Relaxed crystal structures

Cs4Mg3F10 (I4/mmm), relaxed in r2SCAN:
{"group": "I4/mmm", "cell": {"a": 4.188, "c": 31.495}, "sites": [["Cs", "4e", 0, 0, 0.4331], ["Cs", "4e", 0, 0, 0.2964], ["Mg", "2a", 0, 0, 0], ["Mg", "4e", 0, 0, 0.1326], ["F", "4c", 0, 0.5, 0], ["F", "4e", 0, 0, 0.0664], ["F", "8g", 0, 0.5, 0.1339], ["F", "4e", 0, 0, 0.1952]]}

CsMgF3 (R-3m), relaxed in r2SCAN:
{"group": "R-3m", "cell": {"a": 6.153, "c": 22.122}, "sites": [["Cs", "3a", 0, 0, 0], ["Cs", "6c", 0, 0, 0.2118], ["Mg", "3b", 0, 0, 0.5], ["Mg", "6c", 0, 0, 0.3775], ["F", "9e", 0.5, 0, 0], ["F", "18h", 0.1938, 0.8062, 0.1073]]}

MgBeF4 (P6222), relaxed in r2SCAN:
{"group": "P6_222", "cell": {"a": 6.15, "c": 6.431}, "sites": [["Mg", "3c", 0.5, 0, 0], ["Be", "3d", 0.5, 0, 0.5], ["F", "12k", 0.43, 0.1548, 0.3554]]}
